Relaxed surfaces of CdSnP2 (I-42d)

Miller indices refer to the conventional cell with roughly a = 5.9 Å, c = 11.6 Å. A slab's termination, or an adsorbate's site, needn't be the most stable one. Unless it was free, the lattice is the bulk crystal's, which may come from another functional.

A (110) slab with NH3 added as an adsorbate (Cd4H3NP8Sn4), relaxed in r2SCAN+rVV10 with the first 8 atoms held:
20
Lattice="7.1294 0 0 -2.2308 6.7714 0 0 0 20.7072" pbc="T T F"
P 2.539 5.969 5.575
P -0.019 2.492 5.853
Cd 2.259 3.598 6.384
Sn 6.847 0.071 6.451
Cd 1.521 6.693 7.855
Sn -1.035 3.319 7.997
P 3.717 2.482 8.127
P -0.92 5.848 8.091
P 0.166 2.468 10.082
P 2.623 5.858 10.075
Sn 2.539 3.331 10.207
Cd -2.049 6.664 10.356
Cd 5.876 3.645 11.802
Sn 3.427 0.057 11.899
P 3.597 2.539 12.357
P -1.001 6 12.625
H 3.578 6.383 13.404
H 2.655 5.029 13.484
N 2.62 6.05 13.546
H 2.325 6.301 14.485

A (110) slab with NH3 added as an adsorbate (Cd4H3NP8Sn4), relaxed in r2SCAN+rVV10 with the first 8 atoms held:
20
Lattice="7.1294 0 0 -2.2308 6.7714 0 0 0 20.7072" pbc="T T F"
P 2.539 5.969 5.575
P -0.019 2.492 5.853
Cd 2.259 3.598 6.384
Sn 6.847 0.071 6.451
Cd 1.521 6.693 7.855
Sn -1.035 3.319 7.997
P 3.717 2.482 8.127
P -0.92 5.848 8.091
P 0.143 2.48 10.067
P 2.622 5.842 10.137
Sn 2.521 3.309 10.204
Cd -2.059 6.682 10.329
Sn 3.232 0.042 11.764
Cd 5.939 3.401 12.045
P 3.519 2.458 12.35
P -1.064 5.898 12.599
H 0.146 1.336 13.601
N 0.078 2.347 13.74
H 1.038 2.686 13.677
H -0.251 2.516 14.684
